Relaxed structures: amorphous Zn40In31Sn29 oxide

A learned potential made each cell by melting and quenching, and DFT then relaxed it at 0 K.

A cell of the glass, with its volume free (In12O58Sn12Zn16), relaxed in r2SCAN+rVV10:
98
Lattice="10.7182 0 0 0 10.7182 0 0 0 10.7182" pbc="T T T"
O 0.101 3.284 0.065
O 10.22 8.695 0.054
In 6.003 8.917 0.222
O 5.187 2.382 0.268
O 4.503 10.573 0.27
In 9.481 1.88 0.566
In 4.399 6.243 0.634
O 9.584 5.986 0.845
Sn 1.859 3.768 0.883
Zn 8.725 7.731 0.944
O 2.294 8.381 1.132
O 7.939 3.099 1.172
O 6.09 5.12 1.431
O 7.537 9.068 1.635
Zn 8.04 5.145 1.667
In 0.578 9.771 1.659
In 4.414 1.359 1.878
O 3.153 5.068 1.928
O 5.02 7.821 1.999
O 10.25 0.791 2.099
O 2.491 2.146 2.074
Zn 7.117 2.321 2.698
O 0.724 3.914 2.807
Sn 3.448 8.674 2.888
Zn 4.924 4.538 3.001
O 4.603 10.384 2.99
O 10.48 8.45 3.121
O 5.346 2.669 3.264
O 1.938 9.992 3.318
In 6.492 9.076 3.444
Zn 1.854 5.538 3.474
O 7.265 0.355 3.628
Zn 9.196 0.535 3.613
O 8.441 5.387 3.559
Zn 9.466 7.069 3.898
Sn 1.849 2.535 3.954
O 8.537 2.508 4.068
O 2.446 7.322 4.054
Sn 9.773 4.048 4.342
O 5.294 5.811 4.416
O 3.122 3.991 4.615
O 0.28 5.624 4.697
O 7.768 7.878 4.675
O 4.805 8.732 4.787
Sn 0.837 9.068 4.78
Zn 4.024 10.655 4.931
O 2.59 1.235 5.175
O 0.278 2.7 5.209
O 10.07 10.478 5.159
In 7.059 1.506 5.409
In 7.124 5.838 5.356
In 3.762 6.58 5.598
O 5.083 1.316 5.828
O 10.315 7.831 5.871
Zn 8.75 9.151 5.923
Sn 4.484 3.237 6.002
O 6.511 3.671 5.992
O 2.241 9.523 6.097
O 8.962 4.89 6.165
Zn 10.328 1.35 6.421
O 7.101 10.2 6.46
Sn 0.008 5.987 6.745
Zn 5.714 8.894 6.654
O 8.488 1.729 7.019
O 4.198 4.993 7.012
O 1.97 6.388 6.964
Zn 2.361 0.701 7.072
O 6.863 6.95 7.254
O 4.318 7.79 7.267
Zn 7.943 3.63 7.41
Zn 2.437 8.223 7.471
O 3.402 2.546 7.6
O 0.604 0.635 7.854
O 0.454 4.379 7.933
O 9.159 9.373 7.995
Sn 7.613 0.355 8.314
Zn 5.177 6.39 8.306
In 2.542 4.489 8.415
O 9.764 6.656 8.482
O 6.207 1.769 8.623
Sn 8.072 7.747 8.642
O 3.502 10.696 8.557
O 6.726 9.413 9.018
O 1.497 8.565 9.078
O 8.112 4.146 9.211
Sn 10.701 10.071 9.226
Sn 4.282 1.68 9.31
O 4.797 5.082 9.634
In 10.029 4.902 9.725
O 9.059 0.575 9.763
O 2.787 2.998 9.997
O 4.318 7.908 10.012
Sn 2.999 9.495 10.165
O 1.629 5.5 10.32
O 7.256 7.144 10.322
In 6.443 3.892 10.391
O 1.368 0.02 10.628
Zn 0.897 7.25 10.597

A cell of the glass, with its volume free (In14O62Sn12Zn17), relaxed in r2SCAN+rVV10:
105
Lattice="10.977 0 0 0 10.977 0 0 0 10.977" pbc="T T T"
O 4.665 8.924 0.045
O 0.589 8.141 0.156
Zn 5.386 2.602 0.3
Zn 6.563 7.95 0.396
O 5.564 6.316 0.459
O 9.354 5.875 0.621
O 10.016 3.166 0.834
In 9.214 1.197 0.991
O 2.204 10.31 1.028
O 7.465 10.737 1.105
Sn 8.163 4.313 1.176
Sn 0.364 6.401 1.176
Zn 5.506 10.24 1.243
O 4.824 1.094 1.338
Zn 3.201 8.494 1.329
O 7.541 2.402 1.436
Sn 4.143 5.292 1.424
Sn 0.269 9.638 1.469
In 1.131 3.14 1.744
O 2.496 6.676 1.681
O 5.814 4.097 2.092
O 7.063 8.259 2.21
Zn 3.151 0.409 2.376
O 2.948 3.968 2.419
O 10.356 7.662 2.468
O 9.952 10.946 2.499
O 0.416 4.957 2.654
O 4.397 9.481 2.763
Zn 8.064 9.906 2.792
In 6.11 1.78 2.961
O 8.225 5.038 3.053
O 1.56 1.593 3.178
Zn 8.45 7.196 3.207
O 4.555 6.117 3.292
Zn 5.439 7.871 3.313
O 1.017 9.556 3.37
O 4.228 1.233 3.85
In 2.483 5.434 3.896
Zn 10.029 4.819 4.032
Sn 6.191 4.912 3.968
O 6.777 10.97 4.075
O 9.049 9.006 4.276
O 6.897 6.843 4.388
Sn 10.9 8.111 4.434
In 0.229 0.248 4.468
O 6.756 3.001 4.539
Sn 2.856 2.397 4.743
O 1.708 7.1 4.726
O 4.268 3.975 4.85
In 4.921 10.312 4.792
O 9.917 6.483 5.035
O 1.573 3.942 5.066
O 2.944 10.406 5.34
O 4.738 8.129 5.37
O 9.438 0.835 5.469
Zn 8.258 10.297 5.506
Zn 8.35 2.415 5.561
O 9.657 3.896 5.731
O 1.31 1.468 5.912
In 2.7 8.451 5.9
O 0.485 9.304 5.969
O 6.27 5.14 6.097
Sn 6.341 7.183 6.297
O 3.954 1.884 6.508
Sn 5.364 3.341 6.475
O 7.005 9.174 6.476
In 0.405 3.256 6.714
Zn 9.49 5.717 6.76
O 7.05 2.386 7.07
In 2.495 0.324 7.261
O 8.097 6.904 7.496
O 4.086 9.992 7.72
O 2.219 7.834 7.833
Zn 0.215 8.713 7.818
O 1.681 4.365 8.078
O 9.415 9.768 8.12
O 4.671 4.085 8.193
O 5.644 7.298 8.25
O 10.713 6.837 8.334
O 0.076 2.111 8.433
Sn 7.652 8.805 8.36
Zn 5.069 0.509 8.589
O 9.464 4.344 8.562
O 1.114 10.406 8.633
In 7.781 3.018 8.876
Sn 1.586 6.205 8.909
Sn 10.329 0.345 8.959
O 3.245 1.183 9.121
In 4.032 8.454 9.07
O 6.404 10.109 9.119
In 2.996 3.217 9.288
In 5.332 5.54 9.509
O 6.076 1.886 9.633
In 9 6.165 9.555
O 8.754 1.344 9.748
O 3.361 6.509 9.773
Zn 10.892 3.489 9.925
O 7.999 7.912 10.098
O 7.311 4.584 10.246
Zn 7.11 0.369 10.329
Zn 1.971 0.487 10.448
O 0.842 5.232 10.55
O 1.566 2.454 10.807
O 4.187 4.043 10.801
O 10.716 0.015 10.937

A cell of the glass, with its volume free (In12O58Sn12Zn16), relaxed in r2SCAN+rVV10:
98
Lattice="10.7165 0 0 0 10.7165 0 0 0 10.7165" pbc="T T T"
O 0.673 6.56 0.112
O 4.243 10.675 0.134
O 1.66 1.436 0.263
O 4.308 7.957 0.303
O 6.957 0.479 0.388
O 8.613 3.729 0.371
O 4.436 2.593 0.632
In 2.629 6.768 0.729
In 10.019 5.214 0.895
O 9.411 1.178 1.05
Sn 2.532 3.153 1.046
Zn 5.979 7.44 1.08
In 5.568 4.315 1.203
Zn 0.538 0.427 1.424
O 3.457 4.958 1.443
Zn 5.431 1.078 1.48
In 8.443 10.004 1.481
Zn 3.7 9.463 1.592
O 0.715 3.788 1.687
O 10.481 9.296 1.772
O 7.241 8.419 2.004
Zn 8.566 2.595 2.18
O 6.602 2.827 2.354
O 5.783 5.957 2.507
O 2.759 7.789 2.588
O 2.081 10.525 2.617
O 9.066 5.592 2.681
O 2.896 2.49 2.911
O 4.875 10.559 2.928
O 7.881 0.256 3.357
In 1.074 8.835 3.402
In 7.473 6.778 3.492
In 4.032 6.165 3.704
O 9.698 2.588 3.796
In 1.079 3.294 3.813
Sn 3.351 0.772 3.909
O 2.131 5.103 3.972
Zn 6.569 9.568 4.009
Zn 6.063 2.809 4.156
Zn 9.222 4.563 4.286
O 5.411 7.852 4.393
O 8.283 8.369 4.447
O 10.699 10.281 4.711
Sn 9.001 0.896 4.865
O 5.016 4.47 4.913
O 0.332 7.495 4.874
O 7.635 5.299 5.025
O 4.717 1.704 5.119
O 2.002 1.854 5.184
O 2.824 9.992 5.346
O 3.163 7.048 5.486
O 7.403 2.087 5.572
O 10.677 4.504 5.584
Sn 1.464 5.976 5.626
Zn 3.694 3.239 5.864
Sn 9.602 8.557 5.869
Sn 4.323 8.656 5.887
O 5.81 10.017 5.904
Sn 1.256 0.342 6.308
O 8.521 10.23 6.342
O 10.24 1.528 6.417
Sn 6.387 4.723 6.433
O 2.496 4.455 6.706
Sn 6.058 1.094 6.789
In 9.822 3.366 7.21
O 5.316 3.139 7.276
O 0.344 9.457 7.261
O 8.999 7.469 7.422
O 8.034 4.251 7.595
O 1.14 6.632 7.596
O 5.957 6.06 7.821
O 3.822 8.434 7.825
O 1.838 0.914 8.143
Zn 1.836 8.398 8.203
In 9.359 10.678 8.194
O 4.713 0.692 8.257
O 7.384 0.864 8.448
Sn 2.032 4.984 8.523
Zn 10.094 6.276 8.458
O 0.141 4.371 8.765
O 9.735 1.908 8.989
Sn 4.907 7.236 9.112
Zn 8.153 8.056 9.107
In 4.584 2.511 9.219
O 6.37 8.57 9.282
Zn 0.898 2.146 9.354
In 7.441 4.988 9.445
O 3.262 6.143 9.446
O 2.631 3.388 9.568
Zn 5.776 10.35 9.637
Zn 2.688 10.713 9.736
O 6.462 3.177 9.921
O 9.253 9.471 9.93
O 8.876 6.377 9.991
O 1.799 8.997 10.015
Sn 8.08 1.92 10.197
O 5.936 5.912 10.506
Zn 0.079 8.487 10.699

A cell of the glass, with its volume free (In12O58Sn12Zn16), relaxed in r2SCAN+rVV10:
98
Lattice="10.7394 0 0 0 10.7394 0 0 0 10.7394" pbc="T T T"
In 6.943 5.528 0.098
Zn 2.486 2.436 0.184
O 8.738 4.52 0.162
O 5.835 0.731 0.275
O 0.591 2.519 0.479
O 5.022 6.054 0.74
O 3.269 9.004 0.684
O 8.731 0.993 0.884
O 6.853 9.199 0.936
O 0.731 9.977 0.941
O 6.213 3.507 0.956
Zn 1.856 5.268 1.02
Zn 8.065 2.859 1.069
O 3.341 4.033 1.088
O 9.414 7.625 1.137
O 3.329 1.03 1.178
Zn 9.534 5.542 1.798
Zn 5.031 0.856 2.194
O 7.519 6.096 2.194
Sn 2.463 10.321 2.193
Sn 4.916 4.391 2.309
O 0.59 4.843 2.259
Sn 7.664 8.079 2.296
Zn 10.712 8.606 2.368
In 0.254 2.753 2.527
O 9.078 3.609 2.524
In 8.342 0.394 2.864
O 4.412 2.682 3.342
O 4.137 10.077 3.282
O 6.509 0.898 3.415
O 8.952 9.236 3.387
O 1.606 1.493 3.461
O 0.459 7.129 3.53
O 1.204 9.691 3.626
O 6.762 3.908 3.828
O 4.792 5.781 3.785
O 9.6 1.521 3.968
O 6.626 8.092 4.054
Zn 0.646 5.422 4.349
In 6.808 6.013 4.411
Sn 8.749 3.529 4.493
In 2.775 2.764 4.579
Zn 4.87 8.912 4.597
Zn 0.353 0.436 4.775
O 2.477 4.796 4.811
In 5.874 2.23 4.868
O 10.73 3.66 4.941
O 8.744 5.53 4.926
In 1.356 8.13 5.086
Zn 8.538 9.189 5.532
O 3.388 7.656 5.568
Sn 3.979 5.663 5.777
O 10.507 9.308 5.887
O 7.702 2.773 6.061
O 4.959 3.835 6.137
O 4.747 1.061 6.243
O 7.749 0.067 6.335
O 0.539 6.5 6.355
O 2.368 2.442 6.512
O 5.957 6.146 6.564
O 5.476 9.028 6.586
O 2.334 10.215 6.63
O 10.661 1.095 6.665
Zn 0.556 3.009 6.714
Zn 9.312 6.204 6.695
O 8.302 7.851 6.938
Zn 8.794 1.441 7.242
Sn 6.069 0.123 7.421
Sn 6.533 4.006 7.386
Zn 3.534 8.759 7.391
Sn 0.508 10.041 7.594
Sn 3.091 1.116 7.741
O 3.256 5.78 7.731
O 8.287 4.813 7.796
Sn 6.526 7.752 7.817
O 0.764 4.188 8.199
Sn 1.284 6.185 8.207
O 6.431 2.092 8.298
O 1.611 8.315 8.419
O 4.339 10.518 8.617
O 6.845 9.696 8.931
O 9.313 2.007 9.031
O 4.738 7.764 8.979
O 1.528 0.36 9.059
O 10.237 6.328 9.094
O 9.857 9.812 9.141
O 3.433 2.506 9.211
In 9.712 4.076 9.173
O 5.635 4.625 9.172
O 7.376 7.079 9.537
Sn 4.12 5.94 9.642
In 9.237 7.951 9.778
In 5.297 2.473 10.044
O 2.205 6.137 10.132
Zn 1.862 9.212 10.154
In 10.536 0.814 10.339
Zn 7.576 10.71 10.446
In 5.027 9.507 10.46

A cell of the glass, with its volume free (In14O62Sn12Zn17), relaxed in r2SCAN+rVV10:
105
Lattice="10.8837 0 0 0 10.8837 0 0 0 10.8837" pbc="T T T"
Zn 4.687 0.261 0.133
Zn 7.154 2.443 0.084
O 10.171 9.91 0.077
O 5.08 2.133 0.158
O 8.571 6.139 0.226
O 5.85 7.42 0.242
In 9.395 8.026 0.59
O 2.803 3.825 0.706
O 2.687 7.026 0.674
O 8.226 1.078 1.126
O 0.766 1.643 1.181
O 4.385 9.702 1.255
O 0.207 4.939 1.434
In 7.048 5.44 1.428
O 7.822 9.218 1.351
O 4.971 5.177 1.699
Zn 2.927 8.603 1.678
In 9.781 2.456 1.779
Sn 4.35 3.206 1.851
In 2.121 5.563 1.974
Sn 5.916 8.632 1.987
O 9.842 7.447 2.532
O 8.345 4.188 2.626
Zn 1.377 0.599 2.736
O 5.979 2.503 2.766
Sn 8.29 10.597 2.826
O 10.299 10.407 2.882
O 3.251 1.828 3.019
O 6.895 7.001 2.961
O 1.952 9.596 3.033
O 4.267 7.812 3.081
O 6.317 10.357 3.073
In 10.227 5.352 3.272
O 3.23 4.484 3.393
O 10.825 3.202 3.487
Sn 0.211 8.63 3.526
O 1.285 6.819 3.579
O 8.649 1.557 3.706
Zn 5.208 0.896 3.818
In 4.82 6.103 4.145
Sn 7.306 3.196 4.179
Sn 2.083 3.072 4.353
Zn 3.406 9.054 4.385
O 8.35 9.225 4.495
O 1.086 1.277 4.712
O 6.224 4.745 4.833
O 9.272 6.038 4.923
Sn 7.744 7.296 4.855
Sn 10.118 1.989 5.15
O 4.483 10.444 5.127
O 1.034 4.65 5.17
O 6.194 1.924 5.374
O 10.871 9.093 5.432
O 5.887 7.565 5.474
O 8.761 3.45 5.618
Zn 1.995 6.285 5.559
O 2.785 8.04 5.915
O 3.251 2.742 5.961
O 3.866 5.582 6.037
Zn 4.923 3.873 6.203
Zn 3.894 0.948 6.284
Zn 5.647 9.337 6.269
Sn 9.073 9.695 6.403
O 9.203 0.795 6.455
In 10.214 4.885 6.46
O 8.567 7.726 6.736
In 1.46 9.217 6.922
O 0.035 2.877 6.961
O 7.207 10.077 7.156
O 2.32 0.177 7.26
In 6.895 1.29 7.263
Zn 1.736 2.006 7.448
O 0.69 6.256 7.415
Zn 4.382 6.897 7.388
O 6.023 3.413 7.791
O 4.913 0.934 7.993
O 4.766 8.795 8.047
O 10.462 9.457 7.984
O 6.175 6.625 8.346
In 9.871 7.418 8.317
Zn 2.064 4.861 8.421
O 9.189 4.931 8.453
Zn 3.687 10.371 8.641
In 9.773 2.586 8.741
In 7.1 4.895 8.745
O 2.857 3.03 8.774
O 2.123 8.969 8.998
O 8.001 1.525 9.096
Zn 4.728 2.584 9.08
O 3.416 6.084 9.07
O 0.504 1.411 9.212
Sn 6.312 8.376 9.315
O 8.323 8.47 9.516
O 0.696 4.045 9.621
Zn 1.966 7.234 9.742
In 0.864 10.373 9.811
O 0.009 6.977 10.122
O 6.224 10.24 10.086
O 2.771 0.531 10.331
In 8.272 10.609 10.316
Sn 1.819 2.42 10.492
Sn 10.156 5.079 10.545
O 6.56 4.257 10.602
O 9.266 3.273 10.768
Zn 4.402 6.067 10.798

A cell of the glass, with its volume free (In12O59Sn12Zn17), relaxed in r2SCAN+rVV10:
100
Lattice="10.7895 0 0 0 10.7895 0 0 0 10.7895" pbc="T T T"
O 5.644 5.458 0.045
In 9.643 8.74 0.114
O 6.209 2.783 0.286
Zn 2.681 8.774 0.33
Sn 9.609 4.42 0.395
O 3.095 10.778 0.425
O 0.765 9.313 0.565
O 3.32 3.349 0.825
In 7.443 6.528 0.967
O 9.649 6.587 0.959
Sn 7.536 1.39 1.084
O 8.596 10.337 1.403
O 0.922 1.149 1.591
In 5.145 4.194 1.585
O 5.665 0.655 1.679
O 7.953 4.625 1.761
In 5.23 9.352 1.769
O 0.037 3.868 1.901
O 5.926 7.321 2.099
O 3.226 8.756 2.254
In 2.075 4.063 2.454
Zn 1.881 10.447 2.51
Zn 10.405 2.055 2.592
O 8.464 2.117 2.73
O 1.395 6.057 2.653
Zn 10.277 6.188 2.772
O 3.938 5.376 2.858
O 5.984 3.223 3.243
O 8.52 7.798 3.241
Sn 9.087 9.685 3.193
Sn 2.954 7.087 3.295
O 0.25 9.672 3.352
In 4.855 1.511 3.571
Sn 7.94 3.964 3.701
O 6.112 9.523 3.687
O 3.19 0.243 3.863
O 3.218 3.01 3.862
Sn 6.506 7.509 4.002
O 9.444 5.268 4.224
O 6.605 5.463 4.356
O 0.237 1.994 4.455
Zn 4.637 4.513 4.57
O 4.49 7.613 4.641
O 8.534 10.703 4.74
Zn 2.11 1.679 4.831
Zn 4.504 9.764 4.814
O 1.889 7.743 4.865
Zn 0.715 9.219 5.145
O 8.36 2.904 5.448
O 5.506 0.911 5.5
Zn 9.196 6.765 5.461
Sn 9.684 1.267 5.746
O 7.269 7.6 5.802
O 3.412 5.492 5.936
O 9.875 8.473 6.105
O 5.555 3.78 6.22
Zn 8.005 9.444 6.25
O 0.422 0.022 6.401
Zn 6.71 2.164 6.403
Zn 6.62 5.526 6.39
Sn 3.215 7.458 6.39
O 3.403 9.639 6.39
O 2.811 2.04 6.678
Zn 4.225 0.683 6.922
O 8.658 5.644 7.022
O 8.246 0.577 7.122
Zn 9.171 3.883 7.154
In 3.708 3.888 7.271
O 10.258 2.321 7.572
O 1.588 7.616 7.602
Zn 1.337 1.327 7.731
In 0.114 9.19 7.85
O 4.382 7.85 8.022
O 7.424 8.857 8.002
O 7.612 2.928 8.201
O 6.127 5.749 8.297
Zn 3.399 9.469 8.442
In 8.099 6.926 8.574
O 4.834 0.099 8.744
O 2.842 5.065 8.788
O 1.72 10.242 8.775
Sn 8.814 1.386 8.895
O 4.76 3.032 8.919
O 10.094 7.666 9.101
In 1.106 6.423 9.218
Sn 6.462 4.051 9.425
Sn 6.322 9.598 9.405
O 1.939 1.952 9.538
O 10.079 10.707 9.497
In 4.344 6.503 9.57
O 0.313 4.621 9.869
O 8.172 5.167 9.932
O 7.306 0.461 10.014
Zn 2.083 3.786 10.091
In 4.197 1.582 10.365
O 7.644 8.173 10.454
Sn 1.124 0.38 10.552
O 2.582 6.995 10.579
O 4.963 8.709 10.56
O 9.045 2.411 10.704
